Relaxed surfaces of Nb3AsSi5 (C2)

Miller indices refer to the conventional cell with roughly a = 4.8 Å, b = 8.4 Å, c = 6.6 Å, beta = 90.4°. A slab's termination, or an adsorbate's site, needn't be the most stable one. Unless it was free, the lattice is the bulk crystal's, which may come from another functional.

A (001) slab (2 As, 6 Nb and 10 Si atoms), relaxed in RPBE with the first 6 atoms held:
18
Lattice="4.8656 0 0 2.4328 4.2178 0 0 0 25.9118" pbc="T T F"
Si 1.196 0.642 11.781
Nb 3.628 2.106 11.847
Si 6.114 3.527 11.839
Nb 2.407 0.005 14.065
As 4.84 1.342 14.065
Si 2.407 2.864 14.065
As 5.465 1.717 6.846
Si 2.683 2.781 7.449
Nb 4.933 4.206 7.527
Si 3.709 0.666 9.636
Nb 6.051 2.085 9.616
Si 3.577 3.532 9.619
Nb 6.053 2.118 16.241
Si 3.545 3.555 16.33
Si 3.636 0.622 16.393
Nb 3.619 2.114 18.44
Si 1.228 0.728 18.53
Si 6.022 3.458 18.569

A (001) slab with H added as an adsorbate (6 As, 1 H, 18 Nb and 30 Si atoms), relaxed in RPBE with the first 36 atoms held:
55
Lattice="7.2984 4.2178 0 -7.2984 4.2178 0 0 0 25.9118" pbc="T T F"
As 0.599 1.717 5.596
As -1.834 5.935 5.596
As 3.032 5.935 5.596
Si -2.182 2.781 6.199
Si 2.683 2.781 6.199
Si 0.251 6.999 6.199
Nb -4.798 4.206 6.277
Nb 0.068 4.206 6.277
Nb 4.933 4.206 6.277
Nb 1.186 2.085 8.366
Si -1.288 3.532 8.369
Si 3.577 3.532 8.369
Si -3.589 4.884 8.386
Si 1.277 4.884 8.386
Si 6.142 4.884 8.386
Nb -1.247 6.303 8.366
Nb 3.618 6.303 8.366
Si 1.144 7.749 8.369
Si -6.102 4.86 10.531
Si -1.236 4.86 10.531
Si 3.629 4.86 10.531
Nb -1.238 2.106 10.597
Nb 3.628 2.106 10.597
Si -3.617 3.527 10.589
Si 1.249 3.527 10.589
Nb 1.195 6.324 10.597
Si -1.184 7.745 10.589
As -0.026 1.342 12.815
Si -2.458 2.864 12.815
Si 2.407 2.864 12.815
Nb -4.891 4.223 12.815
Nb -0.026 4.223 12.815
Nb 4.84 4.223 12.815
As -2.458 5.56 12.815
As 2.407 5.56 12.815
Si -0.026 7.082 12.815
Nb 1.195 2.11 15.04
Si 3.538 3.546 15.048
Nb -1.244 6.344 14.984
Nb 3.61 6.331 14.991
Si 1.122 7.757 15.034
Si -1.326 3.564 15.094
Si 1.205 4.84 15.094
Si 6.071 4.846 15.118
Si -3.664 4.812 15.193
Nb 1.134 6.328 17.141
Nb -1.262 2.082 17.186
Nb 3.645 2.171 17.19
Si 1.129 0.692 17.293
Si 0.92 3.615 17.288
Si 3.678 4.84 17.264
Si -1.301 5.039 17.331
Si -1.247 7.696 17.304
Si -3.715 3.077 17.488
H 2.195 1.329 18.362

A (001) slab with H added as an adsorbate (6 As, 1 H, 18 Nb and 30 Si atoms), relaxed in RPBE with the first 36 atoms held:
55
Lattice="7.2984 4.2178 0 -7.2984 4.2178 0 0 0 25.9118" pbc="T T F"
Si 1.228 0.728 6.132
Si -3.709 3.458 6.093
Si 1.156 3.458 6.093
Si -1.205 4.946 6.132
Si 3.661 4.946 6.132
Si -1.276 7.676 6.093
Nb -1.246 2.114 6.222
Nb 3.619 2.114 6.222
Nb 1.187 6.332 6.222
Si -1.32 3.555 8.332
Si 3.545 3.555 8.332
Si -3.662 4.839 8.269
Si 1.204 4.839 8.269
Si 6.069 4.839 8.269
Si 1.112 7.773 8.332
Nb 1.187 2.118 8.421
Nb -1.246 6.336 8.421
Nb 3.62 6.336 8.421
As -0.026 1.342 10.597
Si -2.458 2.864 10.597
Si 2.407 2.864 10.597
Nb -4.891 4.223 10.597
Nb -0.026 4.223 10.597
Nb 4.84 4.223 10.597
As -2.458 5.56 10.597
As 2.407 5.56 10.597
Si -0.026 7.082 10.597
Nb -1.238 2.106 12.815
Nb 3.628 2.106 12.815
Si -3.617 3.527 12.822
Si 1.249 3.527 12.822
Nb 1.195 6.324 12.815
Si -1.184 7.745 12.822
Si -6.102 4.86 12.881
Si -1.236 4.86 12.881
Si 3.629 4.86 12.881
Si -1.149 0.666 15.037
Nb 1.196 2.102 15.049
Si 3.581 3.556 15.008
Si -3.599 4.892 15.038
Si 1.301 4.867 15.017
Nb 3.629 6.312 15.039
Si 1.14 7.762 15.013
Si -1.313 3.536 15.073
Nb -1.24 6.293 15.071
Si 3.026 2.472 17.092
Nb -4.827 4.092 17.136
Nb 0.062 4.235 17.119
Nb 4.906 4.221 17.144
Si 0.194 7.123 17.193
Si -2.177 2.638 17.253
As 2.503 5.609 17.463
As 0.858 1.871 17.901
As -1.703 5.987 17.976
H -3.224 3.532 18.131

A (001) slab with H added as an adsorbate (6 As, 1 H, 18 Nb and 30 Si atoms), relaxed in RPBE with the first 36 atoms held:
55
Lattice="7.2984 4.2178 0 -7.2984 4.2178 0 0 0 25.9118" pbc="T T F"
As 0.599 1.717 5.596
As -1.834 5.935 5.596
As 3.032 5.935 5.596
Si -2.182 2.781 6.199
Si 2.683 2.781 6.199
Si 0.251 6.999 6.199
Nb -4.798 4.206 6.277
Nb 0.068 4.206 6.277
Nb 4.933 4.206 6.277
Nb 1.186 2.085 8.366
Si -1.288 3.532 8.369
Si 3.577 3.532 8.369
Si -3.589 4.884 8.386
Si 1.277 4.884 8.386
Si 6.142 4.884 8.386
Nb -1.247 6.303 8.366
Nb 3.618 6.303 8.366
Si 1.144 7.749 8.369
Si -6.102 4.86 10.531
Si -1.236 4.86 10.531
Si 3.629 4.86 10.531
Nb -1.238 2.106 10.597
Nb 3.628 2.106 10.597
Si -3.617 3.527 10.589
Si 1.249 3.527 10.589
Nb 1.195 6.324 10.597
Si -1.184 7.745 10.589
As -0.026 1.342 12.815
Si -2.458 2.864 12.815
Si 2.407 2.864 12.815
Nb -4.891 4.223 12.815
Nb -0.026 4.223 12.815
Nb 4.84 4.223 12.815
As -2.458 5.56 12.815
As 2.407 5.56 12.815
Si -0.026 7.082 12.815
Nb 1.169 2.109 15.018
Nb -1.238 6.336 14.991
Nb 3.635 6.326 14.981
Si -1.306 3.523 15.104
Si 3.547 3.551 15.074
Si -3.655 4.829 15.134
Si 1.204 4.83 15.132
Si 1.098 7.771 15.052
Si 6.07 4.885 15.165
Nb 3.644 2.11 17.182
Nb 1.212 6.339 17.155
Si -3.695 3.432 17.327
Si 1.235 3.47 17.339
Si 5.989 3.486 17.304
Si -5.871 4.844 17.273
Si 3.571 4.923 17.282
Si -1.236 4.979 17.283
Nb -1.338 2.117 17.373
H -1.274 2.07 19.189

A (001) slab (6 As, 18 Nb and 30 Si atoms), relaxed in RPBE with the first 36 atoms held:
54
Lattice="7.2984 4.2178 0 -7.2984 4.2178 0 0 0 25.9118" pbc="T T F"
Si 1.228 0.728 6.132
Si -3.709 3.458 6.093
Si 1.156 3.458 6.093
Si -1.205 4.946 6.132
Si 3.661 4.946 6.132
Si -1.276 7.676 6.093
Nb -1.246 2.114 6.222
Nb 3.619 2.114 6.222
Nb 1.187 6.332 6.222
Si -1.32 3.555 8.332
Si 3.545 3.555 8.332
Si -3.662 4.839 8.269
Si 1.204 4.839 8.269
Si 6.069 4.839 8.269
Si 1.112 7.773 8.332
Nb 1.187 2.118 8.421
Nb -1.246 6.336 8.421
Nb 3.62 6.336 8.421
As -0.026 1.342 10.597
Si -2.458 2.864 10.597
Si 2.407 2.864 10.597
Nb -4.891 4.223 10.597
Nb -0.026 4.223 10.597
Nb 4.84 4.223 10.597
As -2.458 5.56 10.597
As 2.407 5.56 10.597
Si -0.026 7.082 10.597
Nb -1.238 2.106 12.815
Nb 3.628 2.106 12.815
Si -3.617 3.527 12.822
Si 1.249 3.527 12.822
Nb 1.195 6.324 12.815
Si -1.184 7.745 12.822
Si -6.102 4.86 12.881
Si -1.236 4.86 12.881
Si 3.629 4.86 12.881
Si -1.146 0.677 15.039
Si 3.588 3.555 15.016
Si -3.586 4.891 15.039
Si 1.289 4.871 15.023
Nb 3.627 6.305 15.011
Si 1.154 7.764 15.02
Nb 1.199 2.107 15.052
Si -1.309 3.506 15.101
Nb -1.229 6.291 15.071
Si 2.982 2.528 17.135
Nb -4.809 4.124 17.13
Nb 0.051 4.265 17.139
Nb 4.906 4.257 17.139
Si 0.153 7.224 17.195
Si -2.415 2.764 17.289
As 2.562 5.662 17.472
As 0.792 1.873 17.884
As -1.727 6 17.958

A (20-1) slab (4 As, 12 Nb and 20 Si atoms), relaxed in RPBE:
36
Lattice="8.2548 0 0 3.9447 7.2513 0 0 0 22.4207" pbc="T T F"
As 7.714 2.771 7.422
Si 4.406 3.411 7.528
Si 11.096 5.787 7.486
Nb 5.778 0.99 7.607
Si 5.944 5.378 7.622
Nb 0.658 0.419 7.905
Si 3.219 1.222 8.03
Si 8.617 5.972 8.06
Nb 10.061 3.53 8.27
Si 5.66 2.618 9.661
Si 7.187 0.143 9.782
Nb 4.284 5.003 9.76
Nb 7.525 4.489 9.946
As 6.063 6.932 10.003
Si 8.956 1.998 10.067
Nb 4.647 0.296 10.426
Si 3.212 2.651 10.389
Si 10.021 5.212 10.414
Nb 7.166 1.794 11.995
Si 5.783 4.18 12.032
Si 4.224 6.673 12.006
As 8.915 3.721 12.417
Si 7.556 6.073 12.354
Nb 2.108 1.269 12.474
Si 10.031 6.74 12.638
Nb 3.205 4.362 12.661
Si 4.642 2.013 12.76
Nb 5.683 5.834 14.151
Si 8.538 1.019 14.361
Si 7.035 3.491 14.391
Nb 8.964 5.356 14.515
Nb 6.017 1.132 14.813
Si 2.082 3.083 14.798
Si 4.545 3.493 14.893
Si 11.461 6.003 14.935
As 3.527 0.282 14.999

A (20-1) slab with H added as an adsorbate (4 As, 1 H, 12 Nb and 20 Si atoms), relaxed in RPBE with the first 18 atoms held:
37
Lattice="8.2548 0 0 3.9447 7.2513 0 0 0 22.4207" pbc="T T F"
As 7.714 2.771 6.172
Si 11.096 5.787 6.236
Si 4.406 3.411 6.278
Nb 5.778 0.99 6.357
Si 5.944 5.378 6.372
Nb 0.658 0.419 6.655
Si 3.219 1.222 6.78
Si 8.617 5.972 6.81
Nb 10.061 3.53 7.02
Si 5.66 2.618 8.411
Si 7.187 0.143 8.532
Nb 4.284 5.003 8.51
Nb 7.525 4.489 8.696
Si 8.956 1.998 8.817
As 6.063 6.932 8.753
Si 3.212 2.651 9.139
Nb 4.647 0.296 9.176
Si 10.021 5.212 9.164
Nb 7.167 1.791 10.724
Si 5.756 4.184 10.783
Si 4.22 6.639 10.773
As 8.876 3.761 11.093
Si 7.549 6.084 11.101
Nb 2.094 1.286 11.238
Si 10.03 6.75 11.387
Si 4.65 2.009 11.497
Nb 3.17 4.321 11.49
Nb 5.689 5.83 12.924
Si 8.495 1.008 13.068
Si 7.092 3.48 13.141
Nb 8.945 5.367 13.232
Nb 5.991 1.151 13.564
Si 1.896 3.039 13.603
Si 4.642 3.489 13.618
As 3.533 0.282 13.721
Si 11.449 6.007 13.731
H 2.203 2.505 14.983

A (20-1) slab with H added as an adsorbate (4 As, 1 H, 12 Nb and 20 Si atoms), relaxed in RPBE with the first 18 atoms held:
37
Lattice="8.2548 0 0 3.9447 7.2513 0 0 0 22.4207" pbc="T T F"
As 7.714 2.771 6.172
Si 11.096 5.787 6.236
Si 4.406 3.411 6.278
Nb 5.778 0.99 6.357
Si 5.944 5.378 6.372
Nb 0.658 0.419 6.655
Si 3.219 1.222 6.78
Si 8.617 5.972 6.81
Nb 10.061 3.53 7.02
Si 5.66 2.618 8.411
Si 7.187 0.143 8.532
Nb 4.284 5.003 8.51
Nb 7.525 4.489 8.696
Si 8.956 1.998 8.817
As 6.063 6.932 8.753
Si 3.212 2.651 9.139
Nb 4.647 0.296 9.176
Si 10.021 5.212 9.164
Nb 7.168 1.797 10.714
Si 4.222 6.67 10.747
Si 5.785 4.188 10.78
Si 7.561 6.079 11.111
Nb 2.12 1.256 11.226
As 8.899 3.725 11.176
Nb 3.198 4.36 11.399
Si 10.044 6.733 11.396
Si 4.659 2.026 11.511
Nb 5.666 5.836 12.899
Si 8.517 0.997 13.061
Si 7.018 3.499 13.174
Nb 8.951 5.355 13.278
Si 2.045 3.063 13.518
Si 4.519 3.496 13.623
As 3.516 0.295 13.742
Nb 6.01 1.194 13.669
Si 11.452 5.962 13.706
H 6.682 2.104 15.083

A (20-1) slab with H added as an adsorbate (4 As, 1 H, 12 Nb and 20 Si atoms), relaxed in RPBE with the first 18 atoms held:
37
Lattice="8.2548 0 0 3.9447 7.2513 0 0 0 22.4207" pbc="T T F"
As 7.714 2.771 6.172
Si 11.096 5.787 6.236
Si 4.406 3.411 6.278
Nb 5.778 0.99 6.357
Si 5.944 5.378 6.372
Nb 0.658 0.419 6.655
Si 3.219 1.222 6.78
Si 8.617 5.972 6.81
Nb 10.061 3.53 7.02
Si 5.66 2.618 8.411
Si 7.187 0.143 8.532
Nb 4.284 5.003 8.51
Nb 7.525 4.489 8.696
Si 8.956 1.998 8.817
As 6.063 6.932 8.753
Si 3.212 2.651 9.139
Nb 4.647 0.296 9.176
Si 10.021 5.212 9.164
Nb 7.16 1.792 10.736
Si 4.218 6.669 10.749
Si 5.768 4.183 10.774
Si 7.552 6.07 11.09
Nb 2.105 1.264 11.199
As 8.903 3.725 11.161
Nb 3.192 4.364 11.445
Si 10.025 6.742 11.387
Si 4.643 2.014 11.519
Nb 5.692 5.843 12.894
Si 8.545 1.023 13.109
Si 7.025 3.501 13.118
Nb 8.967 5.351 13.279
Si 2.263 2.893 13.482
Nb 6.032 1.14 13.564
Si 4.601 3.54 13.704
Si 11.466 6.052 13.667
As 3.548 0.269 13.757
H 9.517 3.804 14.378

A (201) slab (4 As, 12 Nb and 20 Si atoms), relaxed in RPBE:
36
Lattice="8.2699 0 0 -3.9675 7.256 0 0 0 22.482" pbc="T T F"
Si -2.143 6.973 7.428
Si 3.26 2.296 7.559
As 0.687 2.708 7.581
Nb 4.649 4.605 7.599
Si 2.173 5.394 7.758
Nb 7.599 0.392 7.943
Si 5.704 2.265 8.157
Si -1.171 4.805 8.175
Nb 0.299 7.194 8.319
Si 3.213 3.793 9.637
Nb 1.773 1.4 9.723
Si 4.765 6.254 9.766
Si -0.763 2.055 10.007
Nb 0.679 4.476 9.976
As 2.192 6.958 10.115
Si 4.32 1.62 10.443
Nb 5.723 3.947 10.49
Si -1.099 6.369 10.527
Si 0.348 0.607 11.955
Si 1.852 3.083 12.039
Nb 3.22 5.431 11.992
As -0.714 3.778 12.367
Nb 6.104 1.259 12.506
Si 0.704 6.089 12.475
Si -2.566 5.697 12.716
Nb 2.88 0.743 12.759
Si 4.289 3.155 12.845
Nb 0.401 2.23 14.163
Si 1.753 4.607 14.325
Si 3.313 7.05 14.307
Nb -0.799 5.371 14.539
Si 6.193 3.01 14.724
As 4.549 0.418 14.901
Si 2.953 2.478 14.923
Nb 4.312 4.804 14.883
Si -2.589 7.237 15.054

A (201) slab with H added as an adsorbate (4 As, 1 H, 12 Nb and 20 Si atoms), relaxed in RPBE with the first 18 atoms held:
37
Lattice="8.2699 0 0 -3.9675 7.256 0 0 0 22.482" pbc="T T F"
Si -2.143 6.973 6.178
Si 3.26 2.296 6.309
As 0.687 2.708 6.331
Nb 4.649 4.605 6.349
Si 2.173 5.394 6.508
Nb 7.599 0.392 6.693
Si 5.704 2.265 6.907
Si -1.171 4.805 6.925
Nb 0.299 7.194 7.069
Si 3.213 3.793 8.387
Nb 1.773 1.4 8.473
Si 4.765 6.254 8.516
Nb 0.679 4.476 8.726
Si -0.763 2.055 8.757
As 2.192 6.958 8.865
Si 4.32 1.62 9.193
Nb 5.723 3.947 9.24
Si -1.099 6.369 9.277
Si 0.341 0.603 10.71
Nb 3.221 5.421 10.744
Si 1.852 3.073 10.786
As -0.714 3.773 11.122
Nb 6.088 1.247 11.25
Si 0.699 6.092 11.213
Nb 2.876 0.724 11.49
Si -2.565 5.691 11.452
Si 4.291 3.145 11.625
Nb 0.414 2.219 12.917
Si 1.75 4.618 13.036
Si 3.314 7.042 13.052
Nb -0.793 5.393 13.271
Si 6.198 3 13.458
As 4.536 0.483 13.676
Si 2.915 2.508 13.711
Nb 4.291 4.78 13.682
Si -2.585 7.224 13.798
H 3.513 3.483 14.962

A (201) slab with H added as an adsorbate (4 As, 1 H, 12 Nb and 20 Si atoms), relaxed in RPBE with the first 18 atoms held:
37
Lattice="8.2699 0 0 -3.9675 7.256 0 0 0 22.482" pbc="T T F"
Si -2.143 6.973 6.178
Si 3.26 2.296 6.309
As 0.687 2.708 6.331
Nb 4.649 4.605 6.349
Si 2.173 5.394 6.508
Nb 7.599 0.392 6.693
Si 5.704 2.265 6.907
Si -1.171 4.805 6.925
Nb 0.299 7.194 7.069
Si 3.213 3.793 8.387
Nb 1.773 1.4 8.473
Si 4.765 6.254 8.516
Nb 0.679 4.476 8.726
Si -0.763 2.055 8.757
As 2.192 6.958 8.865
Si 4.32 1.62 9.193
Nb 5.723 3.947 9.24
Si -1.099 6.369 9.277
Si 0.349 0.607 10.698
Si 1.83 3.076 10.793
Nb 3.217 5.418 10.769
As -0.723 3.788 11.108
Nb 6.104 1.262 11.21
Si 0.688 6.092 11.221
Si -2.557 5.707 11.446
Nb 2.88 0.751 11.555
Si 4.308 3.147 11.579
Nb 0.332 2.24 12.892
Si 1.736 4.581 13.117
Si 3.26 7.07 13.052
Nb -0.808 5.37 13.273
Si 6.112 2.972 13.498
As 4.64 0.415 13.635
Nb 4.33 4.852 13.592
Si 2.925 2.495 13.735
Si -2.649 7.23 13.78
H 2.861 2.271 15.235
